Relaxed surfaces of ErRuSi (P4/nmm)

Miller indices refer to the conventional cell with roughly a = 4.2 Å, c = 6.4 Å. A slab's termination, or an adsorbate's site, needn't be the most stable one. Unless it was free, the lattice is the bulk crystal's, which may come from another functional.

A (001) slab (4 Er, 4 Ru and 4 Si atoms), relaxed in r2SCAN:
12
Lattice="4.1912 0 0 0 4.1912 0 0 0 25.6898" pbc="T T F"
Er 1.048 1.048 7.719
Si 3.143 3.143 8.422
Ru 3.143 1.048 9.648
Ru 1.048 3.143 9.648
Si 1.048 1.048 10.898
Er 3.143 3.143 11.705
Er 1.048 1.048 13.985
Si 3.143 3.143 14.792
Ru 3.143 1.048 16.042
Ru 1.048 3.143 16.042
Si 1.048 1.048 17.267
Er 3.143 3.143 17.971

A (001) slab with N added as an adsorbate (8 Er, 1 N, 8 Ru and 8 Si atoms), relaxed in r2SCAN with the first 14 atoms held:
25
Lattice="4.1912 4.1912 0 -4.1912 4.1912 0 0 0 25.6898" pbc="T T F"
Er 1.048 1.048 6.469
Er 1.048 5.239 6.469
Si -1.048 3.143 7.172
Si 3.143 3.143 7.172
Ru -1.048 1.048 8.398
Ru -3.143 3.143 8.398
Ru 1.048 3.143 8.398
Ru -1.048 5.239 8.398
Si 1.048 1.048 9.648
Si 1.048 5.239 9.648
Er -1.048 3.143 10.455
Er 3.143 3.143 10.455
Er 1.048 1.048 12.735
Er 1.048 5.239 12.735
Si -1.054 3.2 13.558
Si -1.054 7.278 13.558
Ru 3.094 5.239 14.65
Ru 1.035 3.137 14.781
Ru 1.035 7.341 14.781
Ru -1.085 5.239 14.865
Si 1.019 5.239 15.946
Si -3.141 5.239 15.972
Er -0.876 2.902 16.873
Er 3.316 3.385 16.873
N 0.155 1.048 17.479

A (001) slab with N added as an adsorbate (8 Er, 1 N, 8 Ru and 8 Si atoms), relaxed in r2SCAN with the first 14 atoms held:
25
Lattice="4.1912 4.1912 0 -4.1912 4.1912 0 0 0 25.6898" pbc="T T F"
Er 1.048 1.048 6.469
Er 1.048 5.239 6.469
Si -1.048 3.143 7.172
Si 3.143 3.143 7.172
Ru -1.048 1.048 8.398
Ru -3.143 3.143 8.398
Ru 1.048 3.143 8.398
Ru -1.048 5.239 8.398
Si 1.048 1.048 9.648
Si 1.048 5.239 9.648
Er -1.048 3.143 10.455
Er 3.143 3.143 10.455
Er 1.048 1.048 12.735
Er 1.048 5.239 12.735
Si 3.107 3.107 13.546
Si -1.033 3.158 13.555
Ru 3.114 5.22 14.707
Ru 1.029 7.305 14.707
Ru 1.035 3.117 14.809
Ru -1.074 5.226 14.809
Si 1.025 5.216 15.946
Si 1.053 1.053 15.971
Er -1.117 3.074 16.786
Er 3.359 3.359 16.934
N 0.629 0.629 17.575
